Relaxed structures: Fm-3m RbBr(100) on P2/c ZnWO4(110)

3 cells of RbBr(100) on 2 of ZnWO4(110), with [011] along [001]; the film is strained by +1.5% and +0.9% in the plane and +0.0% along its normal. The learned potential PET-MAD placed the film on the substrate, for up to three pairs of terminations. DFT then relaxed up to 6 Å on each side of the interface, with the rest of the substrate held and the rest of the film rigid, and the same atoms of each slab alone.

The interface (18 Br, 80 O, 18 Rb, 20 W and 20 Zn atoms), relaxed in r2SCAN+rVV10:
156
Lattice="4.9083 0 0 -0.0782 14.7087 0 0 0 51.84" pbc="T T F"
O 0.732 0.321 6.652
O 0.693 7.675 6.652
O 2.896 6.488 7.882
O 2.857 13.842 7.882
W 1.414 0.09 8.182
W 1.375 7.445 8.182
O 2.092 1.824 8.533
O 2.053 9.178 8.533
O 0.524 5.501 8.568
O 0.485 12.855 8.568
Zn 1.428 3.778 8.761
Zn 1.389 11.132 8.761
O 4.75 0.366 9.366
O 3.229 4.178 9.37
O 4.711 7.72 9.366
O 3.19 11.533 9.37
Zn 3.701 2.008 9.739
W 3.821 5.893 9.653
Zn 3.662 9.362 9.739
W 3.782 13.248 9.653
O 2.308 6.775 10.272
O 2.269 14.13 10.272
O 0.533 3.026 10.388
O 0.494 10.38 10.388
O 4.551 5.697 11.297
O 4.512 13.051 11.297
O 2.831 1.99 11.514
O 2.792 9.345 11.514
W 1.282 2.971 12.032
Zn 1.294 6.643 11.972
W 1.243 10.326 12.032
Zn 1.255 13.997 11.972
O 2.044 4.571 12.22
O 2.005 11.925 12.22
O 0.377 1.061 12.274
O 0.338 8.416 12.274
O 4.642 3.277 13.072
O 2.96 7.103 13.104
O 4.603 10.631 13.072
O 2.921 14.457 13.104
W 3.74 1.366 13.326
Zn 3.72 5.064 13.309
W 3.701 8.72 13.326
Zn 3.681 12.418 13.309
O 2.188 2.349 13.831
O 2.149 9.703 13.831
O 0.505 6.029 13.984
O 0.466 13.383 13.984
O 4.481 1.265 14.955
O 4.442 8.619 14.955
O 2.799 4.945 15.108
O 2.759 12.299 15.108
Zn 1.266 2.23 15.63
W 1.247 5.928 15.613
Zn 1.227 9.585 15.63
W 1.208 13.282 15.613
O 2.027 0.191 15.835
O 1.988 7.546 15.835
O 0.344 4.017 15.868
O 0.305 11.372 15.868
O 2.96 2.702 16.71
O 4.603 6.23 16.677
O 2.921 10.056 16.71
O 4.564 13.585 16.677
Zn 3.72 0.663 16.914
W 3.701 4.32 16.931
Zn 3.681 8.018 16.914
W 3.662 11.674 16.931
O 2.149 5.303 17.437
O 2.11 12.657 17.437
O 0.505 1.629 17.589
O 0.466 8.983 17.589
O 4.442 4.219 18.561
O 4.403 11.573 18.561
O 2.798 0.544 18.713
O 2.759 7.899 18.713
W 1.247 1.528 19.219
Zn 1.227 5.184 19.236
W 1.208 8.882 19.219
Zn 1.188 12.538 19.236
O 1.988 3.145 19.44
O 1.949 10.499 19.44
O 0.305 6.971 19.473
O 0.266 14.325 19.473
O 4.614 1.823 20.298
O 2.899 5.678 20.321
O 4.573 9.182 20.29
O 2.873 13.029 20.329
Zn 3.664 3.61 20.532
W 3.672 7.269 20.54
Zn 3.639 10.958 20.54
W 3.636 14.624 20.547
O 2.158 0.9 21.02
O 2.12 8.265 21.017
O 0.41 4.592 21.185
O 0.396 11.948 21.228
O 2.66 3.526 22.25
O 4.361 7.195 22.201
O 4.335 14.545 22.217
O 2.669 10.847 22.281
Zn 1.222 0.876 22.746
Zn 1.207 8.197 22.747
W 1.132 4.447 22.826
W 1.141 11.759 22.852
O 0.243 2.568 23.113
O 1.762 6.133 23.118
O 0.249 9.895 23.082
O 1.766 13.447 23.154
O 2.806 1.266 23.891
O 4.451 4.773 23.869
O 2.813 8.522 23.952
O 4.493 12.078 23.965
Zn 3.477 13.859 24.047
Zn 3.459 6.516 24.079
W 3.566 2.895 24.215
W 3.594 10.167 24.248
O 2.045 3.87 24.609
O 2.109 11.163 24.669
O 4.399 9.862 25.739
O 4.175 2.695 25.828
Br 3.399 14.281 26.42
Br 3.401 6.34 26.535
Rb 0.847 12.106 26.998
Rb 1.599 3.16 27.239
Rb 0.867 8.385 27.756
Br 3.237 10.505 28.562
Br 1.194 2.909 30.988
Rb 3.653 0.347 31.333
Rb 3.621 5.353 31.423
Br 1.151 7.688 31.401
Rb 3.643 10.286 31.622
Br 1.125 12.785 31.553
Br 3.643 0.429 34.868
Rb 1.176 2.881 34.868
Br 3.617 5.332 34.868
Rb 1.15 7.784 34.868
Br 3.591 10.235 34.868
Rb 1.124 12.687 34.868
Rb 3.643 0.429 38.297
Br 1.176 2.881 38.297
Rb 3.617 5.332 38.297
Br 1.15 7.784 38.297
Rb 3.591 10.235 38.297
Br 1.124 12.687 38.297
Br 3.638 0.429 41.729
Rb 1.188 2.89 41.736
Br 3.612 5.332 41.729
Rb 1.161 7.793 41.736
Br 3.585 10.235 41.729
Rb 1.135 12.695 41.736
Rb 3.643 0.43 45.149
Br 1.175 2.88 45.148
Rb 3.617 5.333 45.149
Br 1.149 7.783 45.148
Rb 3.591 10.236 45.149
Br 1.123 12.686 45.148

The strained slab of Fm-3m RbBr(100) alone (18 Br and 18 Rb atoms), relaxed in r2SCAN+rVV10:
36
Lattice="4.9083 0 0 -0.0782 14.7087 0 0 0 30.24" pbc="T T F"
Br 3.638 0.445 6.555
Rb 1.171 2.895 6.56
Br 3.612 5.346 6.555
Rb 1.149 7.798 6.556
Br 3.59 10.256 6.555
Rb 1.122 12.701 6.56
Rb 3.65 0.433 9.96
Br 1.18 2.891 9.977
Rb 3.624 5.337 9.959
Br 1.153 7.795 9.969
Rb 3.609 10.239 9.965
Br 1.136 12.694 9.972
Br 3.639 0.427 13.404
Rb 1.172 2.879 13.404
Br 3.613 5.33 13.404
Rb 1.146 7.782 13.404
Br 3.587 10.233 13.404
Rb 1.119 12.684 13.404
Rb 3.639 0.427 16.834
Br 1.172 2.879 16.834
Rb 3.613 5.33 16.834
Br 1.146 7.782 16.834
Rb 3.587 10.233 16.834
Br 1.119 12.684 16.834
Br 3.633 0.427 20.265
Rb 1.183 2.888 20.273
Br 3.607 5.33 20.265
Rb 1.157 7.79 20.273
Br 3.581 10.233 20.265
Rb 1.131 12.693 20.273
Rb 3.639 0.427 23.685
Br 1.17 2.878 23.685
Rb 3.613 5.33 23.685
Br 1.144 7.781 23.685
Rb 3.587 10.233 23.685
Br 1.118 12.684 23.685

The interface (18 Br, 80 O, 18 Rb, 20 W and 20 Zn atoms), relaxed in r2SCAN+rVV10:
156
Lattice="4.9083 0 0 -0.0782 14.7087 0 0 0 51.2" pbc="T T F"
O 3.623 1.726 6.64
O 3.584 9.08 6.64
O 4.231 4.654 6.872
O 4.191 12.009 6.872
W 3.602 3.131 7.644
W 3.563 10.486 7.644
Zn 4.062 6.286 7.739
Zn 4.023 13.64 7.739
O 1.924 3.531 8.039
O 1.885 10.886 8.039
O 0.621 0.104 8.152
O 0.582 7.458 8.152
O 4.44 2.743 9.213
O 4.401 10.097 9.213
O 2.832 6.388 9.253
O 2.793 13.742 9.253
W 1.319 0.027 9.779
W 1.28 7.381 9.779
Zn 1.225 3.642 9.858
Zn 1.186 10.996 9.858
O 2.056 1.621 10.041
O 0.33 5.458 10.008
O 2.017 8.975 10.041
O 0.291 12.812 10.008
O 4.673 0.314 10.849
O 4.634 7.668 10.849
O 2.959 4.178 10.908
O 2.92 11.532 10.908
Zn 3.753 2.11 11.079
W 3.726 5.77 11.136
Zn 3.714 9.464 11.079
W 3.686 13.124 11.136
O 2.172 6.737 11.61
O 2.133 14.091 11.61
O 0.536 3.071 11.788
O 0.497 10.425 11.788
O 4.481 5.665 12.75
O 4.442 13.02 12.75
O 2.838 1.991 12.902
O 2.799 9.345 12.902
W 1.286 2.974 13.408
Zn 1.266 6.631 13.425
W 1.247 10.329 13.408
Zn 1.227 13.985 13.425
O 2.027 4.592 13.629
O 1.988 11.946 13.629
O 0.383 1.063 13.662
O 0.344 8.418 13.662
O 4.642 3.277 14.471
O 2.96 7.103 14.504
O 4.603 10.631 14.471
O 2.921 14.457 14.504
W 3.74 1.366 14.726
Zn 3.72 5.064 14.709
W 3.701 8.72 14.726
Zn 3.681 12.418 14.709
O 2.188 2.349 15.231
O 2.149 9.703 15.231
O 0.505 6.029 15.384
O 0.466 13.383 15.384
O 4.481 1.265 16.355
O 4.442 8.619 16.355
O 2.799 4.945 16.508
O 2.759 12.299 16.508
Zn 1.266 2.23 17.03
W 1.247 5.928 17.013
Zn 1.227 9.585 17.03
W 1.208 13.282 17.013
O 2.027 0.191 17.235
O 1.988 7.546 17.235
O 0.344 4.017 17.267
O 0.305 11.372 17.267
O 2.96 2.702 18.109
O 4.603 6.23 18.077
O 2.921 10.056 18.109
O 4.564 13.585 18.077
Zn 3.72 0.663 18.314
W 3.701 4.32 18.331
Zn 3.681 8.018 18.314
W 3.662 11.674 18.331
O 2.149 5.303 18.837
O 2.11 12.657 18.837
O 0.505 1.629 18.989
O 0.466 8.983 18.989
O 4.46 4.213 19.947
O 4.409 11.599 19.958
O 2.743 7.908 20.087
O 2.816 0.539 20.163
W 1.263 1.496 20.604
Zn 1.231 5.197 20.601
W 1.204 8.891 20.613
Zn 1.215 12.552 20.713
O 2.012 3.107 20.831
O 0.303 6.964 20.862
O 1.972 10.493 20.855
O 0.296 14.341 20.954
O 2.905 5.647 21.646
O 4.648 1.853 21.725
O 4.56 9.172 21.671
Zn 3.728 3.627 21.831
O 2.904 13.066 21.828
W 3.648 7.256 21.901
Zn 3.688 11.011 21.907
W 3.661 14.673 22.067
O 2.076 8.226 22.425
O 0.531 4.573 22.522
O 2.193 0.969 22.55
O 0.468 11.841 22.625
O 4.214 7.114 23.562
O 3.01 3.814 23.684
O 4.442 14.637 23.651
O 2.981 10.949 23.79
W 1.383 4.355 24.07
Zn 1.117 7.74 24.098
W 1.238 11.101 24.102
Zn 1.131 1.056 24.231
O 0.576 9.5 24.544
O 0.611 2.919 24.819
O 1.414 5.985 24.852
O 1.047 12.145 25.479
Br 2.11 0.352 26.295
Rb 3.651 11.943 26.941
Rb 4.413 6.951 27.219
Rb 4.503 2.405 27.418
Br 1.961 9.179 27.477
Br 2.062 4.551 27.605
Br 4.207 12.133 30.592
Rb 1.788 9.562 30.738
Br 4.297 2.169 30.806
Br 4.28 7.118 30.814
Rb 1.756 14.494 30.812
Rb 1.835 4.728 30.862
Rb 4.285 2.241 34.2
Br 1.818 4.692 34.2
Rb 4.259 7.144 34.2
Br 1.792 9.595 34.2
Rb 4.233 12.047 34.2
Br 1.766 14.498 34.2
Br 4.285 2.241 37.629
Rb 1.818 4.692 37.629
Br 4.259 7.144 37.629
Rb 1.792 9.595 37.629
Br 4.233 12.047 37.629
Rb 1.766 14.498 37.629
Rb 4.297 2.25 41.068
Br 1.813 4.692 41.061
Rb 4.271 7.153 41.068
Br 1.786 9.595 41.061
Rb 4.245 12.056 41.068
Br 1.76 14.498 41.061
Br 4.284 2.24 44.48
Rb 1.818 4.693 44.481
Br 4.258 7.143 44.48
Rb 1.792 9.596 44.481
Br 4.232 12.046 44.48
Rb 1.766 14.498 44.481
